Relaxed point defects in MgTe2O5 (Pbcn)

Each is one defect in a periodic cell, named by the atoms that it adds and removes. Nearby atoms may have rearranged, and its site needn't be the most stable one. Unless it was free, the lattice is the bulk crystal's, which may come from another functional.

Sb in place of one Mg atom (Mg15O80SbTe32, charge +3), loosely relaxed in r2SCAN+rVV10:
128
Lattice="7.2472 -10.6276 0 7.2472 10.6276 0 7.2472 0 11.9106" pbc="T T T"
Te 6.283 3.667 0.04
Te 11.812 -1.619 0.071
O 4.721 -6.076 0.313
O 6.155 -0.707 0.306
O 4.689 4.591 0.304
O 13.524 -0.685 0.358
O 13.214 2.071 0.902
O 12.259 -3.126 1.041
O 4.965 -3.131 1.109
O 5.863 2.165 1.083
O 3.538 -0.638 1.422
O 7.248 -6.046 1.489
Mg 10.872 -4.729 1.482
Mg 7.246 0.596 1.488
Sb 14.494 0.66 1.49
O 7.247 4.649 1.49
Mg 10.868 5.899 1.497
O 10.951 -0.638 1.551
O 9.525 -3.134 1.867
O 8.631 2.164 1.895
O 9.479 7.5 1.936
O 8.529 -8.559 2.079
O 15.464 -0.685 2.62
O 9.776 -6.078 2.666
O 8.337 -0.707 2.671
O 9.807 4.588 2.674
Te 8.213 3.665 2.94
Te 9.929 9.007 2.904
Te 6.266 -3.66 2.991
Te 13.527 -3.686 3.036
Te 9.89 -1.671 2.987
Te 4.592 1.649 3.029
Te 11.685 1.692 3.022
Te 8.161 -6.88 3.054
O 13.374 0.677 3.143
O 11.93 -4.612 3.267
O 6.163 0.696 3.282
O 11.949 6.007 3.271
O 12.273 3.124 4.032
O 5.858 -2.185 4.067
O 13.124 -2.181 4.088
O 4.986 3.131 4.114
O 7.297 -4.693 4.405
O 3.566 0.675 4.441
O 10.906 0.654 4.425
Mg 10.878 -5.913 4.473
Mg 7.237 -0.607 4.455
Mg 14.48 -0.649 4.538
Mg 10.873 4.73 4.469
O 7.245 5.971 4.467
O 8.618 -2.189 4.825
O 15.879 -2.151 4.786
O 9.441 -7.453 4.869
O 9.532 3.124 4.857
O 9.808 -4.609 5.643
O 8.337 0.687 5.636
O 15.526 0.728 5.637
O 9.799 6.045 5.64
Te 9.867 -8.965 5.912
Te 8.22 -3.682 5.896
Te 15.476 -3.631 5.897
Te 11.836 -1.669 6.017
Te 9.879 1.656 5.967
Te 6.267 3.659 5.97
Te 11.834 8.992 6.003
Te 13.523 3.693 6.081
O 6.168 -0.693 6.245
O 11.952 -6.013 6.259
O 13.397 -0.683 6.264
O 11.928 4.617 6.263
O 12.264 -3.139 7.095
O 5.887 2.187 7.072
O 12.248 7.515 7.082
O 13.095 2.199 7.152
O 14.521 -5.939 7.41
Mg 10.871 -4.722 7.444
O 10.87 -0.662 7.444
O 18.116 -0.632 7.442
Mg 7.244 0.595 7.421
Mg 10.87 5.947 7.444
Mg 14.498 0.594 7.468
O 14.469 4.687 7.481
O 8.648 2.199 7.74
O 9.477 -3.14 7.795
O 16.738 -3.114 7.807
O 15.856 2.185 7.818
O 9.793 -6.015 8.63
O 8.344 -0.684 8.625
O 15.573 -0.694 8.645
O 9.815 4.616 8.627
Te 8.22 3.694 8.811
Te 9.907 -1.668 8.872
Te 17.155 -1.637 8.884
Te 11.866 1.658 8.926
Te 15.479 3.657 8.921
Te 11.875 -8.965 8.978
Te 13.523 -3.683 8.992
Te 13.513 6.997 8.99
O 11.934 -4.608 9.246
O 11.942 6.047 9.249
O 6.216 0.727 9.253
O 13.406 0.685 9.253
O 12.302 -7.453 10.021
O 12.214 3.126 10.033
O 13.126 -2.19 10.065
O 13.113 8.476 10.104
Mg 10.866 -5.913 10.417
Mg 7.264 -0.649 10.351
Mg 14.507 -0.609 10.435
O 18.178 0.674 10.45
Mg 10.87 4.73 10.421
O 14.499 5.97 10.418
O 14.445 -4.696 10.481
O 10.837 0.655 10.467
O 8.62 -2.18 10.803
O 15.886 -2.187 10.823
O 16.758 3.129 10.776
O 9.47 3.125 10.857
O 17.038 -4.624 11.618
O 15.58 0.695 11.607
O 17.058 6.014 11.622
O 8.366 0.679 11.745
Te 13.582 -6.878 11.835
Te 15.473 -3.662 11.897
Te 11.849 -1.67 11.896
Te 17.15 1.648 11.86
Te 10.056 1.693 11.868
Te 15.461 6.941 11.851

Sb in place of one Mg atom (Mg15O80SbTe32, charge +1), loosely relaxed in r2SCAN+rVV10:
128
Lattice="7.2472 -10.6276 0 7.2472 10.6276 0 7.2472 0 11.9106" pbc="T T T"
Te 6.284 -6.901 0.02
Te 6.283 3.662 0.039
Te 4.576 -1.644 0.064
O 13.249 -0.694 0.054
O 4.702 -5.982 0.299
O 6.162 -0.706 0.315
O 4.691 4.589 0.293
O 12.265 -3.156 1.004
O 4.978 -3.144 1.112
O 5.865 2.166 1.092
O 13.114 2.22 1.109
O 10.859 -0.696 1.41
O 7.248 -5.946 1.491
Mg 10.896 -4.71 1.473
Sb 14.496 0.525 1.491
Mg 7.247 0.601 1.489
O 7.247 4.654 1.488
Mg 10.842 5.921 1.506
O 3.628 -0.69 1.56
O 8.624 -8.412 1.878
O 9.51 -3.148 1.869
O 8.631 2.166 1.887
O 9.471 7.475 1.973
O 9.794 -5.988 2.681
O 8.331 -0.708 2.663
O 9.803 4.59 2.685
Te 9.917 -1.646 2.911
O 15.739 -0.686 2.924
Te 8.212 3.662 2.939
Te 8.21 -6.902 2.966
Te 6.274 -3.667 3.011
Te 13.561 -3.666 3.039
Te 4.595 1.636 3.024
Te 11.768 1.652 3.127
Te 10.036 8.889 3.052
O 11.953 -4.575 3.274
O 6.18 0.702 3.28
O 11.938 6.027 3.295
O 13.403 0.766 3.454
O 5.894 -2.183 4.091
O 13.188 -2.161 4.099
O 5.003 3.145 4.068
O 12.204 3.169 4.105
O 7.276 -4.666 4.439
Mg 10.882 -5.897 4.457
Mg 7.262 -0.607 4.462
O 3.66 0.655 4.501
O 10.847 0.663 4.527
Mg 10.859 4.722 4.487
O 7.27 5.973 4.456
Mg 14.57 -0.647 4.609
O 9.493 -7.488 4.832
O 8.661 -2.17 4.837
O 9.479 3.144 4.885
O 15.941 -2.192 4.978
O 9.801 -4.614 5.651
O 8.298 0.718 5.655
O 15.599 0.718 5.702
O 9.786 5.975 5.686
Te 9.929 -8.956 5.924
Te 8.231 -3.655 5.898
Te 15.469 -3.698 5.976
Te 11.858 -1.645 6.012
Te 9.85 1.676 5.985
Te 6.265 3.665 5.971
Te 13.545 3.689 6.013
Te 11.851 8.981 6.012
O 11.942 -6.007 6.24
O 6.188 -0.717 6.26
O 13.437 -0.712 6.32
O 11.963 4.621 6.276
O 5.838 2.175 7.018
O 12.247 -3.142 7.069
O 13.148 2.188 7.077
O 12.25 7.477 7.065
Mg 10.87 -4.716 7.444
O 10.87 -0.659 7.442
O 18.117 -0.645 7.444
Mg 7.21 0.615 7.418
O 14.519 4.652 7.443
Mg 10.869 5.906 7.444
O 14.468 -5.972 7.45
Mg 14.533 0.613 7.472
O 16.737 -3.151 7.824
O 9.492 -3.143 7.82
O 8.592 2.19 7.811
O 15.904 2.174 7.87
O 9.802 -6.01 8.649
O 8.307 -0.711 8.569
O 15.555 -0.717 8.631
O 9.778 4.621 8.614
Te 9.884 -1.647 8.877
Te 17.139 -1.648 8.877
Te 11.894 1.674 8.905
Te 8.196 3.689 8.879
Te 15.48 3.662 8.921
Te 13.518 6.927 8.908
Te 11.816 -8.955 8.968
Te 13.509 -3.656 8.99
O 11.938 -4.613 9.237
O 6.146 0.72 9.189
O 13.448 0.718 9.233
O 11.952 5.975 9.201
O 13.05 8.434 9.904
O 12.265 3.146 9.999
O 12.251 -7.488 10.06
O 13.082 -2.171 10.054
Mg 7.173 -0.65 10.28
Mg 10.862 -5.898 10.433
O 14.465 -4.667 10.447
Mg 14.482 -0.608 10.429
O 10.906 0.662 10.371
O 18.087 0.654 10.391
Mg 10.883 4.721 10.401
O 14.47 5.97 10.431
O 8.554 -2.165 10.782
O 15.849 -2.185 10.799
O 16.743 3.141 10.821
O 9.54 3.164 10.78
O 8.346 0.761 11.438
O 17.048 -4.604 11.595
O 15.563 0.7 11.61
O 17.035 6.048 11.614
Te 18.951 -1.743 11.831
Te 9.977 1.653 11.765
Te 15.428 6.96 11.844
Te 15.464 -3.669 11.877
Te 17.149 1.633 11.866

Sb in place of one Mg atom (Mg15O80SbTe32, charge +2, atomic moments summing to 0.9 μB), loosely relaxed in r2SCAN+rVV10:
128
Lattice="7.2472 -10.6276 0 7.2472 10.6276 0 7.2472 0 11.9106" pbc="T T T"
Te 4.588 -1.657 0.023
Te 6.284 3.665 0.038
O 13.395 -0.699 0.205
O 4.71 -6.03 0.303
O 6.157 -0.705 0.31
O 4.69 4.588 0.293
O 12.259 -3.148 1.026
O 13.164 2.144 0.988
O 4.97 -3.135 1.114
O 5.865 2.167 1.084
O 7.244 -5.997 1.49
Mg 10.883 -4.722 1.474
O 3.575 -0.666 1.486
O 10.914 -0.666 1.485
Mg 7.246 0.6 1.487
Sb 14.495 0.611 1.486
O 7.245 4.654 1.488
Mg 10.853 5.907 1.5
O 9.517 -3.137 1.86
O 8.626 2.168 1.89
O 9.476 7.479 1.945
O 8.574 -8.48 1.983
O 9.784 -6.03 2.673
O 8.337 -0.704 2.665
O 9.802 4.589 2.682
O 15.595 -0.695 2.772
Te 9.905 -1.659 2.948
Te 8.208 3.665 2.939
Te 8.184 -6.888 3.011
Te 6.267 -3.663 2.999
Te 13.54 -3.677 3.034
Te 4.59 1.641 3.024
Te 9.979 8.941 2.974
Te 11.719 1.675 3.074
O 11.94 -4.598 3.269
O 6.169 0.698 3.28
O 13.383 0.724 3.291
O 11.941 6.016 3.282
O 5.872 -2.183 4.074
O 13.15 -2.175 4.092
O 4.988 3.133 4.095
O 12.229 3.145 4.077
O 7.279 -4.676 4.426
Mg 10.878 -5.905 4.466
Mg 7.247 -0.608 4.456
O 3.603 0.662 4.46
O 10.867 0.658 4.469
Mg 10.864 4.724 4.479
O 7.255 5.97 4.46
Mg 14.523 -0.652 4.569
O 8.634 -2.178 4.829
O 9.462 -7.468 4.854
O 15.909 -2.176 4.885
O 9.497 3.134 4.874
O 9.803 -4.607 5.645
O 8.314 0.7 5.649
O 15.559 0.72 5.666
O 9.79 6.007 5.663
Te 9.893 -8.963 5.914
Te 8.222 -3.667 5.897
Te 15.468 -3.67 5.935
Te 11.841 -1.655 6.008
Te 9.86 1.666 5.977
Te 6.262 3.659 5.973
Te 13.531 3.691 6.047
Te 11.839 8.985 6.004
O 11.944 -6.011 6.251
O 6.174 -0.707 6.25
O 13.412 -0.695 6.285
O 11.942 4.617 6.271
O 12.253 -3.138 7.076
O 5.855 2.179 7.05
O 13.12 2.192 7.115
O 12.247 7.495 7.069
O 14.491 -5.959 7.432
Mg 10.869 -4.715 7.442
O 10.869 -0.661 7.441
O 18.115 -0.644 7.442
Mg 7.225 0.601 7.42
Mg 10.867 5.928 7.443
Mg 14.516 0.599 7.466
O 14.491 4.668 7.462
O 9.483 -3.138 7.808
O 16.736 -3.135 7.821
O 8.618 2.194 7.772
O 15.882 2.18 7.835
O 9.796 -6.011 8.636
O 8.33 -0.692 8.601
O 15.567 -0.706 8.639
O 9.797 4.617 8.617
Te 8.209 3.69 8.844
Te 9.898 -1.657 8.877
Te 17.148 -1.645 8.883
Te 11.883 1.664 8.913
Te 15.481 3.657 8.917
Te 13.515 6.957 8.946
Te 11.847 -8.962 8.975
Te 13.516 -3.667 8.987
O 11.935 -4.605 9.24
O 6.183 0.722 9.223
O 13.429 0.699 9.239
O 11.946 6.009 9.221
O 12.281 -7.465 10.03
O 12.246 3.136 10.009
O 13.078 8.452 9.999
O 13.109 -2.18 10.058
Mg 7.219 -0.653 10.316
Mg 10.865 -5.905 10.419
Mg 14.496 -0.609 10.432
O 10.882 0.656 10.426
O 18.146 0.662 10.434
Mg 10.877 4.723 10.406
O 14.483 5.966 10.422
O 14.462 -4.677 10.453
O 8.589 -2.179 10.785
O 15.871 -2.185 10.814
O 9.514 3.139 10.806
O 16.757 3.13 10.79
O 17.041 -4.618 11.604
O 8.362 0.72 11.597
O 15.574 0.697 11.608
O 17.044 6.024 11.616
Te 10.025 1.673 11.817
Te 15.444 6.948 11.846
Te 13.558 -6.888 11.876
Te 15.468 -3.666 11.886
Te 19.007 -1.684 11.908
Te 17.152 1.641 11.865
